Relaxed surfaces of ScFe2BC (Cmcm)

Miller indices refer to the conventional cell with roughly a = 3.3 Å, b = 9.9 Å, c = 6.5 Å. A slab's termination, or an adsorbate's site, needn't be the most stable one. Unless it was free, the lattice is the bulk crystal's, which may come from another functional.

A (112) slab (16 B, 16 C, 32 Fe and 16 Sc atoms), relaxed in r2SCAN:
80
Lattice="9.2208 0 0 2.303 10.3565 0 0 0 22.9701" pbc="T T F"
Fe 0.872 2.402 7.53
Fe 2.023 7.58 7.53
B 8.132 1.858 7.842
B 9.283 7.036 7.842
C 5.77 4.142 7.895
C 6.922 9.32 7.895
Fe 6.121 2.356 8.035
C 1.171 4.118 7.975
Fe 7.272 7.534 8.035
C 2.322 9.296 7.975
Sc 3.46 3.789 8.073
Sc 4.611 8.967 8.073
Sc 8.085 4.525 8.201
Sc 9.236 9.703 8.201
Fe 4.316 0.716 8.277
Fe 5.468 5.894 8.277
B 2.321 1.27 8.658
B 3.473 6.448 8.658
Fe 0.266 0.547 8.79
Fe 1.417 5.726 8.79
Fe 7.767 1.98 9.778
Fe 8.919 7.158 9.778
B 5.773 1.286 9.855
B 6.925 6.464 9.855
Fe 3.754 1.887 10.222
Fe 4.905 7.065 10.222
Sc 1.154 3.226 10.275
Sc 2.305 8.405 10.275
C 8.072 3.642 10.354
C 3.467 3.671 10.353
Sc 5.77 4.055 10.437
C 4.619 8.849 10.353
C 9.223 8.82 10.354
Sc 6.921 9.233 10.437
Fe 2.03 0.25 10.476
Fe 3.182 5.429 10.476
B 9.228 0.754 10.911
B 10.379 5.933 10.911
Fe 7.2 0.096 11.039
Fe 8.352 5.274 11.039
Fe 5.492 1.491 11.931
Fe 6.644 6.669 11.931
B 3.465 0.832 12.059
B 4.616 6.01 12.059
Fe 1.441 1.336 12.494
Sc 8.074 2.71 12.533
Fe 2.593 6.515 12.494
Sc 9.226 7.888 12.533
C 1.156 3.094 12.617
C 5.772 3.123 12.616
C 2.307 8.272 12.617
C 6.924 8.301 12.616
Sc 3.47 3.538 12.695
Fe 10.09 4.878 12.748
Sc 4.621 8.717 12.695
Fe 11.242 10.056 12.748
B 6.919 0.3 13.115
B 8.071 5.479 13.115
Fe 6.077 4.785 13.192
Fe 7.228 9.963 13.192
Fe 3.206 1.039 14.18
Fe 4.357 6.217 14.18
B 1.151 0.317 14.312
B 2.302 5.495 14.312
Fe 8.376 0.871 14.693
Fe 9.528 6.049 14.693
Sc 5.759 2.24 14.769
Sc 6.911 7.418 14.769
Sc 1.164 2.976 14.897
Fe 7.723 4.409 14.936
Sc 2.315 8.154 14.897
Fe 8.875 9.587 14.936
C 3.452 2.647 14.995
C 4.604 7.825 14.995
C 8.074 2.623 15.075
B 5.712 4.907 15.128
C 9.225 7.801 15.075
B 6.864 10.085 15.128
Fe 3.752 4.363 15.44
Fe 4.903 9.541 15.44

A (112) slab with Cl added as an adsorbate (16 B, 16 C, 1 Cl, 32 Fe and 16 Sc atoms, net moment 0.8 μB), relaxed in r2SCAN with the first 40 atoms held:
81
Lattice="9.2208 0 0 2.303 10.3565 0 0 0 22.9701" pbc="T T F"
Fe 0.872 2.402 6.28
Fe 2.023 7.58 6.28
B 8.132 1.858 6.592
C 5.77 4.142 6.645
B 9.283 7.036 6.592
C 6.922 9.32 6.645
C 1.171 4.118 6.725
C 2.322 9.296 6.725
Fe 6.121 2.356 6.785
Sc 3.46 3.789 6.823
Fe 7.272 7.534 6.785
Sc 4.611 8.967 6.823
Fe 4.316 0.716 7.027
Sc 8.085 4.525 6.951
Fe 5.468 5.894 7.027
Sc 9.236 9.703 6.951
B 2.321 1.27 7.408
B 3.473 6.448 7.408
Fe 0.266 0.547 7.54
Fe 1.417 5.726 7.54
Fe 7.767 1.98 8.528
Fe 8.919 7.158 8.528
B 5.773 1.286 8.605
B 6.925 6.464 8.605
Fe 3.754 1.887 8.972
Sc 1.154 3.226 9.025
Fe 4.905 7.065 8.972
Sc 2.305 8.405 9.025
C 8.072 3.642 9.104
C 3.467 3.671 9.103
C 4.619 8.849 9.103
C 9.223 8.82 9.104
Fe 2.03 0.25 9.226
Sc 5.77 4.055 9.187
Fe 3.182 5.429 9.226
Sc 6.921 9.233 9.187
B 9.228 0.754 9.661
B 10.379 5.933 9.661
Fe 7.2 0.096 9.789
Fe 8.352 5.274 9.789
Fe 5.492 1.488 10.671
Fe 6.657 6.662 10.692
B 3.463 0.831 10.814
B 4.636 6.01 10.807
Fe 1.437 1.35 11.249
Fe 2.618 6.527 11.211
Sc 8.069 2.725 11.296
Sc 9.234 7.875 11.292
C 1.144 3.114 11.392
C 5.761 3.114 11.359
C 2.318 8.277 11.354
C 6.93 8.299 11.364
Sc 4.63 8.719 11.441
Sc 3.464 3.538 11.45
Fe 10.102 4.898 11.513
Fe 11.254 10.059 11.474
B 6.917 0.277 11.851
B 8.082 5.447 11.895
Fe 7.221 9.963 11.936
Fe 6.098 4.774 11.956
Fe 3.182 1.032 12.933
Fe 4.374 6.214 12.922
B 2.354 5.517 12.978
B 1.138 0.305 13.073
Fe 8.359 0.821 13.419
Sc 5.716 2.212 13.502
Fe 9.565 6.04 13.547
Sc 6.909 7.417 13.51
Sc 2.33 8.164 13.623
C 8.001 2.534 13.727
C 3.416 2.644 13.74
Sc 1.122 2.972 13.7
C 4.613 7.819 13.741
Fe 8.86 9.588 13.674
Fe 7.689 4.356 13.81
C 9.234 7.831 13.777
B 5.695 4.879 13.89
B 6.855 10.084 13.872
Fe 3.732 4.362 14.175
Fe 4.9 9.533 14.195
Cl 9.378 4.709 15.483

A (112) slab with Cl added as an adsorbate (16 B, 16 C, 1 Cl, 32 Fe and 16 Sc atoms), relaxed in r2SCAN with the first 40 atoms held:
81
Lattice="9.2208 0 0 2.303 10.3565 0 0 0 22.9701" pbc="T T F"
Fe 0.872 2.402 6.28
Fe 2.023 7.58 6.28
B 8.132 1.858 6.592
C 5.77 4.142 6.645
B 9.283 7.036 6.592
C 6.922 9.32 6.645
C 1.171 4.118 6.725
C 2.322 9.296 6.725
Fe 6.121 2.356 6.785
Sc 3.46 3.789 6.823
Fe 7.272 7.534 6.785
Sc 4.611 8.967 6.823
Fe 4.316 0.716 7.027
Sc 8.085 4.525 6.951
Fe 5.468 5.894 7.027
Sc 9.236 9.703 6.951
B 2.321 1.27 7.408
B 3.473 6.448 7.408
Fe 0.266 0.547 7.54
Fe 1.417 5.726 7.54
Fe 7.767 1.98 8.528
Fe 8.919 7.158 8.528
B 5.773 1.286 8.605
B 6.925 6.464 8.605
Fe 3.754 1.887 8.972
Sc 1.154 3.226 9.025
Fe 4.905 7.065 8.972
Sc 2.305 8.405 9.025
C 8.072 3.642 9.104
C 3.467 3.671 9.103
C 4.619 8.849 9.103
C 9.223 8.82 9.104
Fe 2.03 0.25 9.226
Sc 5.77 4.055 9.187
Fe 3.182 5.429 9.226
Sc 6.921 9.233 9.187
B 9.228 0.754 9.661
B 10.379 5.933 9.661
Fe 7.2 0.096 9.789
Fe 8.352 5.274 9.789
Fe 5.495 1.49 10.675
Fe 6.644 6.672 10.678
B 3.471 0.827 10.811
B 4.614 6.001 10.804
Fe 1.452 1.342 11.215
Sc 8.077 2.704 11.28
Fe 2.587 6.523 11.257
Sc 9.231 7.888 11.292
C 1.157 3.096 11.366
C 5.773 3.115 11.364
Sc 3.469 3.53 11.447
C 2.302 8.276 11.388
C 6.93 8.307 11.358
Fe 10.09 4.883 11.493
Sc 4.613 8.727 11.459
Fe 11.235 10.052 11.511
B 6.911 0.288 11.868
Fe 6.084 4.777 11.929
B 8.071 5.475 11.865
Fe 7.226 9.966 11.935
Fe 3.182 1.01 12.945
Fe 4.353 6.194 12.904
B 1.166 0.33 12.958
B 2.307 5.487 13.068
Fe 9.527 6.044 13.444
Fe 8.36 0.852 13.475
Sc 5.747 2.233 13.52
Sc 6.905 7.406 13.509
Sc 1.154 2.978 13.637
C 4.637 7.801 13.622
Fe 7.712 4.403 13.681
Fe 8.818 9.571 13.681
C 3.444 2.626 13.75
C 8.066 2.618 13.814
C 9.207 7.794 13.816
Sc 2.316 8.148 13.786
B 5.694 4.896 13.861
B 6.789 10.05 13.869
Fe 3.739 4.349 14.206
Fe 4.778 9.499 14.276
Cl 3.117 9.281 15.921

A (112) slab (16 B, 16 C, 32 Fe and 16 Sc atoms), relaxed in RPBE:
80
Lattice="9.2909 0 0 2.3565 10.3018 0 0 0 23.0335" pbc="T T F"
Fe 3.207 2.892 7.542
Fe 4.385 8.043 7.542
B 1.22 2.383 7.864
C 8.134 4.619 7.913
B 2.399 7.534 7.864
C 9.312 9.77 7.913
C 3.503 4.616 7.957
C 4.681 9.767 7.957
Fe 8.486 2.838 8.072
Sc 5.811 4.253 8.072
Fe 9.664 7.989 8.072
Sc 6.989 9.403 8.072
Sc 1.173 5.025 8.207
Sc 2.351 10.176 8.207
Fe 6.693 1.216 8.326
Fe 7.871 6.366 8.326
B 4.665 1.744 8.68
B 5.843 6.895 8.68
Fe 2.586 1.037 8.778
Fe 3.764 6.188 8.778
Fe 0.804 2.465 9.8
Fe 1.982 7.616 9.8
B 8.082 1.769 9.886
B 9.26 6.92 9.886
Fe 6.035 2.355 10.277
Sc 3.432 3.656 10.274
Fe 7.213 7.506 10.277
Sc 4.61 8.807 10.274
C 1.12 4.104 10.396
C 5.763 4.116 10.38
C 2.298 9.255 10.396
C 6.941 9.267 10.38
Fe 4.296 0.719 10.501
Sc 8.085 4.547 10.45
Fe 5.474 5.87 10.501
Sc 9.263 9.697 10.45
B 2.251 1.231 10.904
B 3.429 6.382 10.904
Fe 0.217 0.57 11.075
Fe 1.396 5.721 11.075
Fe 7.76 1.963 11.958
Fe 8.938 7.114 11.958
B 5.727 1.302 12.129
B 6.905 6.453 12.129
Fe 3.682 1.814 12.533
Fe 4.86 6.965 12.533
Sc 1.071 3.137 12.583
C 8.036 3.58 12.638
Sc 2.25 8.288 12.583
C 9.214 8.731 12.638
C 3.393 3.568 12.654
C 4.572 8.719 12.654
Fe 1.943 0.178 12.757
Sc 5.724 4.028 12.76
Fe 3.121 5.329 12.757
Sc 6.902 9.179 12.76
B 9.187 0.764 13.147
B 10.365 5.914 13.147
Fe 7.174 0.068 13.233
Fe 8.352 5.218 13.233
Fe 5.392 1.496 14.256
Fe 6.57 6.647 14.256
B 3.312 0.789 14.354
B 4.491 5.94 14.354
Fe 1.285 1.317 14.708
Fe 2.463 6.468 14.708
Sc 7.983 2.659 14.827
Sc 9.161 7.81 14.827
Sc 3.345 3.431 14.961
Fe 9.961 4.846 14.962
Sc 4.523 8.582 14.961
Fe 11.139 9.997 14.962
C 1.022 3.065 15.121
C 5.653 3.068 15.076
C 2.2 8.215 15.121
C 6.831 8.218 15.076
B 6.757 0.15 15.169
B 7.935 5.301 15.169
Fe 5.949 4.791 15.492
Fe 7.127 9.942 15.492

A (112) slab with H added as an adsorbate (16 B, 16 C, 32 Fe, 1 H and 16 Sc atoms, net moment 1.2 μB), relaxed in RPBE with the first 44 atoms held:
81
Lattice="9.2909 0 0 2.3565 10.3018 0 0 0 23.0335" pbc="T T F"
Fe 3.207 2.892 6.292
Fe 4.385 8.043 6.292
B 1.22 2.383 6.614
B 2.399 7.534 6.614
C 3.503 4.616 6.707
C 8.134 4.619 6.663
C 4.681 9.767 6.707
C 9.312 9.77 6.663
Fe 8.486 2.838 6.822
Sc 5.811 4.253 6.822
Fe 9.664 7.989 6.822
Sc 6.989 9.403 6.822
Sc 1.173 5.025 6.957
Sc 2.351 10.176 6.957
Fe 6.693 1.216 7.076
Fe 7.871 6.366 7.076
B 4.665 1.744 7.43
B 5.843 6.895 7.43
Fe 2.586 1.037 7.528
Fe 3.764 6.188 7.528
B 8.082 1.769 8.636
Fe 0.804 2.465 8.55
B 9.26 6.92 8.636
Fe 1.982 7.616 8.55
Fe 6.035 2.355 9.027
Sc 3.432 3.656 9.024
Fe 7.213 7.506 9.027
Sc 4.61 8.807 9.024
C 1.12 4.104 9.146
C 5.763 4.116 9.13
C 2.298 9.255 9.146
C 6.941 9.267 9.13
Sc 8.085 4.547 9.2
Sc 9.263 9.697 9.2
Fe 4.296 0.719 9.251
Fe 5.474 5.87 9.251
B 2.251 1.231 9.654
B 3.429 6.382 9.654
Fe 0.217 0.57 9.825
Fe 1.396 5.721 9.825
Fe 7.76 1.963 10.708
Fe 8.938 7.114 10.708
B 5.727 1.302 10.879
B 6.905 6.453 10.879
Fe 3.685 1.82 11.276
Sc 1.075 3.141 11.333
Fe 4.859 6.97 11.286
Sc 2.246 8.288 11.329
C 3.4 3.577 11.396
C 8.038 3.578 11.39
C 4.568 8.724 11.41
C 9.211 8.73 11.38
Fe 1.944 0.188 11.504
Sc 5.728 4.032 11.51
Fe 3.126 5.334 11.499
Sc 6.896 9.18 11.512
B 9.192 0.74 11.916
B 10.361 5.911 11.884
Fe 7.182 0.06 11.98
Fe 8.345 5.219 11.985
Fe 5.407 1.495 12.995
Fe 6.553 6.651 13.012
B 3.328 0.802 13.086
B 4.481 5.942 13.113
Fe 2.444 6.446 13.446
Fe 1.318 1.326 13.522
Sc 7.995 2.654 13.581
Sc 9.136 7.806 13.572
Sc 3.363 3.438 13.704
Fe 9.967 4.859 13.702
Sc 4.487 8.609 13.721
Fe 11.136 9.963 13.743
C 1.045 3.094 13.848
C 5.667 3.063 13.827
C 2.161 8.164 13.837
C 6.805 8.229 13.824
B 6.765 0.13 13.914
B 7.939 5.313 13.92
Fe 5.957 4.787 14.243
Fe 7.122 9.95 14.24
H 0.799 0.186 14.687

A (112) slab with OH added as an adsorbate (16 B, 16 C, 32 Fe, 1 H, 1 O and 16 Sc atoms, net moment 0.2 μB), relaxed in RPBE with the first 44 atoms held:
82
Lattice="9.2909 0 0 2.3565 10.3018 0 0 0 23.0335" pbc="T T F"
Fe 3.207 2.892 6.292
Fe 4.385 8.043 6.292
B 1.22 2.383 6.614
B 2.399 7.534 6.614
C 3.503 4.616 6.707
C 8.134 4.619 6.663
C 4.681 9.767 6.707
C 9.312 9.77 6.663
Fe 8.486 2.838 6.822
Sc 5.811 4.253 6.822
Fe 9.664 7.989 6.822
Sc 6.989 9.403 6.822
Sc 1.173 5.025 6.957
Sc 2.351 10.176 6.957
Fe 6.693 1.216 7.076
Fe 7.871 6.366 7.076
B 4.665 1.744 7.43
B 5.843 6.895 7.43
Fe 2.586 1.037 7.528
Fe 3.764 6.188 7.528
B 8.082 1.769 8.636
Fe 0.804 2.465 8.55
B 9.26 6.92 8.636
Fe 1.982 7.616 8.55
Fe 6.035 2.355 9.027
Sc 3.432 3.656 9.024
Fe 7.213 7.506 9.027
Sc 4.61 8.807 9.024
C 1.12 4.104 9.146
C 5.763 4.116 9.13
C 2.298 9.255 9.146
C 6.941 9.267 9.13
Sc 8.085 4.547 9.2
Sc 9.263 9.697 9.2
Fe 4.296 0.719 9.251
Fe 5.474 5.87 9.251
B 2.251 1.231 9.654
B 3.429 6.382 9.654
Fe 0.217 0.57 9.825
Fe 1.396 5.721 9.825
Fe 7.76 1.963 10.708
Fe 8.938 7.114 10.708
B 5.727 1.302 10.879
B 6.905 6.453 10.879
Fe 3.672 1.823 11.297
Sc 1.082 3.146 11.347
Fe 4.868 6.972 11.259
Sc 2.249 8.287 11.329
C 3.393 3.571 11.427
C 8.041 3.585 11.378
C 4.57 8.724 11.398
C 9.212 8.728 11.383
Fe 1.939 0.185 11.506
Sc 5.72 4.04 11.513
Fe 3.118 5.326 11.519
Sc 6.9 9.172 11.513
B 9.187 0.767 11.898
B 10.354 5.915 11.899
Fe 7.179 0.063 11.974
Fe 8.351 5.22 11.988
Fe 5.385 1.477 12.979
B 4.497 5.978 13.045
Fe 6.535 6.608 13.035
B 3.312 0.78 13.12
Fe 2.429 6.472 13.448
Fe 1.288 1.326 13.463
Sc 7.992 2.649 13.563
Sc 9.146 7.806 13.572
C 5.72 3.05 13.688
Fe 9.908 4.84 13.72
Sc 4.508 8.587 13.695
Fe 11.125 9.995 13.71
C 6.817 8.192 13.824
B 6.733 0.134 13.904
C 1.014 3.072 13.876
Sc 3.365 3.447 13.904
B 7.838 5.266 13.911
C 2.188 8.215 13.873
Fe 5.797 4.725 14.337
Fe 7.11 9.921 14.25
O 4.28 4.314 15.603
H 3.87 5.113 15.971

A (112) slab with OH added as an adsorbate (16 B, 16 C, 32 Fe, 1 H, 1 O and 16 Sc atoms, net moment 2.3 μB), relaxed in RPBE with the first 44 atoms held:
82
Lattice="9.2909 0 0 2.3565 10.3018 0 0 0 23.0335" pbc="T T F"
Fe 3.207 2.892 6.292
Fe 4.385 8.043 6.292
B 1.22 2.383 6.614
B 2.399 7.534 6.614
C 3.503 4.616 6.707
C 8.134 4.619 6.663
C 4.681 9.767 6.707
C 9.312 9.77 6.663
Fe 8.486 2.838 6.822
Sc 5.811 4.253 6.822
Fe 9.664 7.989 6.822
Sc 6.989 9.403 6.822
Sc 1.173 5.025 6.957
Sc 2.351 10.176 6.957
Fe 6.693 1.216 7.076
Fe 7.871 6.366 7.076
B 4.665 1.744 7.43
B 5.843 6.895 7.43
Fe 2.586 1.037 7.528
Fe 3.764 6.188 7.528
B 8.082 1.769 8.636
Fe 0.804 2.465 8.55
B 9.26 6.92 8.636
Fe 1.982 7.616 8.55
Fe 6.035 2.355 9.027
Sc 3.432 3.656 9.024
Fe 7.213 7.506 9.027
Sc 4.61 8.807 9.024
C 1.12 4.104 9.146
C 5.763 4.116 9.13
C 2.298 9.255 9.146
C 6.941 9.267 9.13
Sc 8.085 4.547 9.2
Sc 9.263 9.697 9.2
Fe 4.296 0.719 9.251
Fe 5.474 5.87 9.251
B 2.251 1.231 9.654
B 3.429 6.382 9.654
Fe 0.217 0.57 9.825
Fe 1.396 5.721 9.825
Fe 7.76 1.963 10.708
Fe 8.938 7.114 10.708
B 5.727 1.302 10.879
B 6.905 6.453 10.879
Fe 3.695 1.831 11.247
Sc 1.073 3.138 11.338
Fe 4.853 6.975 11.282
Sc 2.238 8.289 11.332
C 3.395 3.583 11.386
C 8.037 3.584 11.385
C 4.557 8.726 11.43
C 9.2 8.733 11.376
Fe 1.934 0.189 11.521
Sc 5.725 4.039 11.504
Fe 3.127 5.338 11.483
Sc 6.882 9.184 11.512
B 9.192 0.738 11.945
B 10.348 5.899 11.876
Fe 7.182 0.059 11.996
Fe 8.331 5.221 11.989
B 3.366 0.839 13.018
Fe 5.414 1.506 12.991
Fe 6.523 6.653 13.013
B 4.455 5.931 13.105
Fe 2.413 6.402 13.431
Fe 1.32 1.334 13.57
Sc 7.976 2.659 13.557
Sc 9.093 7.798 13.55
Sc 3.357 3.449 13.685
Fe 9.936 4.859 13.72
C 5.656 3.071 13.831
C 2.1 8.091 13.784
C 6.771 8.228 13.826
Sc 4.448 8.6 13.779
Fe 11.115 9.915 13.79
B 6.762 0.131 13.931
C 1.027 3.112 13.868
B 7.903 5.316 13.915
Fe 5.93 4.794 14.248
Fe 7.12 9.953 14.213
O 3.504 10.181 15.009
H 0.966 0.129 15.926

A (112) slab with H added as an adsorbate (16 B, 16 C, 32 Fe, 1 H and 16 Sc atoms, net moment 0.5 μB), relaxed in r2SCAN with the first 40 atoms held:
81
Lattice="9.2208 0 0 2.303 10.3565 0 0 0 22.9701" pbc="T T F"
Fe 0.872 2.402 6.28
Fe 2.023 7.58 6.28
B 8.132 1.858 6.592
C 5.77 4.142 6.645
B 9.283 7.036 6.592
C 6.922 9.32 6.645
C 1.171 4.118 6.725
C 2.322 9.296 6.725
Fe 6.121 2.356 6.785
Sc 3.46 3.789 6.823
Fe 7.272 7.534 6.785
Sc 4.611 8.967 6.823
Fe 4.316 0.716 7.027
Sc 8.085 4.525 6.951
Fe 5.468 5.894 7.027
Sc 9.236 9.703 6.951
B 2.321 1.27 7.408
B 3.473 6.448 7.408
Fe 0.266 0.547 7.54
Fe 1.417 5.726 7.54
Fe 7.767 1.98 8.528
Fe 8.919 7.158 8.528
B 5.773 1.286 8.605
B 6.925 6.464 8.605
Fe 3.754 1.887 8.972
Sc 1.154 3.226 9.025
Fe 4.905 7.065 8.972
Sc 2.305 8.405 9.025
C 8.072 3.642 9.104
C 3.467 3.671 9.103
C 4.619 8.849 9.103
C 9.223 8.82 9.104
Fe 2.03 0.25 9.226
Sc 5.77 4.055 9.187
Fe 3.182 5.429 9.226
Sc 6.921 9.233 9.187
B 9.228 0.754 9.661
B 10.379 5.933 9.661
Fe 7.2 0.096 9.789
Fe 8.352 5.274 9.789
Fe 5.49 1.486 10.677
Fe 6.651 6.665 10.691
B 3.462 0.829 10.813
B 4.627 6.003 10.806
Fe 1.438 1.343 11.249
Fe 2.61 6.522 11.231
Sc 8.068 2.713 11.287
Sc 9.233 7.877 11.29
C 1.147 3.106 11.378
C 5.761 3.113 11.36
Sc 3.465 3.538 11.448
C 2.316 8.279 11.359
C 6.927 8.297 11.368
Sc 4.627 8.716 11.444
Fe 10.102 4.897 11.496
Fe 11.246 10.06 11.488
B 6.918 0.288 11.859
Fe 6.092 4.771 11.949
B 8.075 5.456 11.874
Fe 7.221 9.961 11.942
Fe 3.186 1.038 12.938
Fe 4.373 6.208 12.924
B 2.322 5.511 13.039
B 1.138 0.317 13.075
Fe 8.363 0.846 13.437
Sc 5.733 2.224 13.516
Fe 9.547 6.032 13.514
Sc 6.921 7.402 13.524
Sc 2.326 8.149 13.634
C 3.423 2.652 13.747
Sc 1.125 3.009 13.659
C 4.614 7.813 13.74
Fe 8.873 9.583 13.671
C 8.026 2.576 13.778
Fe 7.717 4.384 13.755
C 9.242 7.812 13.785
B 5.718 4.877 13.887
B 6.866 10.08 13.877
Fe 3.745 4.365 14.191
Fe 4.907 9.53 14.188
H 9.1 4.826 14.642

A (112) slab with CO added as an adsorbate (16 B, 17 C, 32 Fe, 1 O and 16 Sc atoms, net moment 0.5 μB), relaxed in r2SCAN with the first 40 atoms held:
82
Lattice="9.2208 0 0 2.303 10.3565 0 0 0 22.9701" pbc="T T F"
Fe 0.872 2.402 6.28
Fe 2.023 7.58 6.28
B 8.132 1.858 6.592
C 5.77 4.142 6.645
B 9.283 7.036 6.592
C 6.922 9.32 6.645
C 1.171 4.118 6.725
C 2.322 9.296 6.725
Fe 6.121 2.356 6.785
Sc 3.46 3.789 6.823
Fe 7.272 7.534 6.785
Sc 4.611 8.967 6.823
Fe 4.316 0.716 7.027
Sc 8.085 4.525 6.951
Fe 5.468 5.894 7.027
Sc 9.236 9.703 6.951
B 2.321 1.27 7.408
B 3.473 6.448 7.408
Fe 0.266 0.547 7.54
Fe 1.417 5.726 7.54
Fe 7.767 1.98 8.528
Fe 8.919 7.158 8.528
B 5.773 1.286 8.605
B 6.925 6.464 8.605
Fe 3.754 1.887 8.972
Sc 1.154 3.226 9.025
Fe 4.905 7.065 8.972
Sc 2.305 8.405 9.025
C 8.072 3.642 9.104
C 3.467 3.671 9.103
C 4.619 8.849 9.103
C 9.223 8.82 9.104
Fe 2.03 0.25 9.226
Sc 5.77 4.055 9.187
Fe 3.182 5.429 9.226
Sc 6.921 9.233 9.187
B 9.228 0.754 9.661
B 10.379 5.933 9.661
Fe 7.2 0.096 9.789
Fe 8.352 5.274 9.789
Fe 5.491 1.484 10.676
Fe 6.647 6.665 10.686
B 3.465 0.825 10.809
B 4.621 5.998 10.807
Fe 1.441 1.344 11.246
Fe 2.607 6.518 11.241
Sc 8.071 2.726 11.292
Sc 9.234 7.878 11.283
C 1.153 3.108 11.375
C 5.76 3.114 11.352
Sc 3.464 3.537 11.443
C 2.317 8.277 11.362
C 6.928 8.291 11.368
Sc 4.626 8.716 11.444
Fe 10.091 4.899 11.515
Fe 11.245 10.062 11.493
B 6.922 0.302 11.854
Fe 6.064 4.771 11.928
B 8.048 5.427 11.871
Fe 7.226 9.957 11.937
Fe 3.201 1.033 12.929
Fe 4.37 6.211 12.936
B 1.149 0.314 13.072
B 2.311 5.505 13.069
Fe 8.375 0.871 13.435
Sc 5.751 2.23 13.516
Fe 9.52 6.038 13.512
Sc 6.932 7.39 13.53
Sc 1.161 2.97 13.648
Sc 2.326 8.154 13.637
C 3.446 2.641 13.743
Fe 7.75 4.402 13.734
Fe 8.881 9.602 13.659
C 8.051 2.618 13.771
C 4.619 7.809 13.75
C 9.253 7.837 13.76
B 5.752 4.864 13.852
B 6.876 10.08 13.875
Fe 3.769 4.358 14.183
Fe 4.917 9.529 14.189
C 8.283 5.19 15.237
O 8.511 5.518 16.336

A (112) slab with CO added as an adsorbate (16 B, 17 C, 32 Fe, 1 O and 16 Sc atoms, net moment 1 μB), relaxed in r2SCAN with the first 40 atoms held:
82
Lattice="9.2208 0 0 2.303 10.3565 0 0 0 22.9701" pbc="T T F"
Fe 0.872 2.402 6.28
Fe 2.023 7.58 6.28
B 8.132 1.858 6.592
C 5.77 4.142 6.645
B 9.283 7.036 6.592
C 6.922 9.32 6.645
C 1.171 4.118 6.725
C 2.322 9.296 6.725
Fe 6.121 2.356 6.785
Sc 3.46 3.789 6.823
Fe 7.272 7.534 6.785
Sc 4.611 8.967 6.823
Fe 4.316 0.716 7.027
Sc 8.085 4.525 6.951
Fe 5.468 5.894 7.027
Sc 9.236 9.703 6.951
B 2.321 1.27 7.408
B 3.473 6.448 7.408
Fe 0.266 0.547 7.54
Fe 1.417 5.726 7.54
Fe 7.767 1.98 8.528
Fe 8.919 7.158 8.528
B 5.773 1.286 8.605
B 6.925 6.464 8.605
Fe 3.754 1.887 8.972
Sc 1.154 3.226 9.025
Fe 4.905 7.065 8.972
Sc 2.305 8.405 9.025
C 8.072 3.642 9.104
C 3.467 3.671 9.103
C 4.619 8.849 9.103
C 9.223 8.82 9.104
Fe 2.03 0.25 9.226
Sc 5.77 4.055 9.187
Fe 3.182 5.429 9.226
Sc 6.921 9.233 9.187
B 9.228 0.754 9.661
B 10.379 5.933 9.661
Fe 7.2 0.096 9.789
Fe 8.352 5.274 9.789
Fe 5.49 1.487 10.674
Fe 6.645 6.664 10.688
B 3.465 0.825 10.812
B 4.631 6.004 10.809
Fe 2.617 6.525 11.216
Fe 1.441 1.352 11.255
Sc 8.072 2.714 11.291
Sc 9.236 7.879 11.284
C 1.143 3.117 11.404
C 5.767 3.115 11.357
C 2.325 8.276 11.353
C 6.929 8.288 11.367
Sc 4.631 8.72 11.446
Sc 3.457 3.535 11.459
Fe 10.098 4.899 11.502
Fe 11.253 10.058 11.481
B 6.925 0.288 11.854
Fe 6.077 4.771 11.943
B 8.064 5.427 11.879
Fe 7.23 9.957 11.934
Fe 3.193 1.028 12.932
Fe 4.374 6.215 12.926
B 2.324 5.538 13.004
B 1.142 0.307 13.08
Fe 8.362 0.836 13.424
Sc 5.731 2.206 13.513
Fe 9.531 6.03 13.516
Sc 6.923 7.4 13.537
Sc 2.324 8.148 13.632
C 3.44 2.64 13.73
Fe 7.739 4.349 13.738
Fe 8.868 9.58 13.661
C 8 2.552 13.758
Sc 1.145 2.953 13.754
C 4.616 7.815 13.751
C 9.253 7.81 13.769
B 5.728 4.861 13.867
B 6.864 10.073 13.873
Fe 3.751 4.36 14.185
Fe 4.903 9.531 14.203
C 9.222 4.764 14.853
O 9.907 4.163 15.674
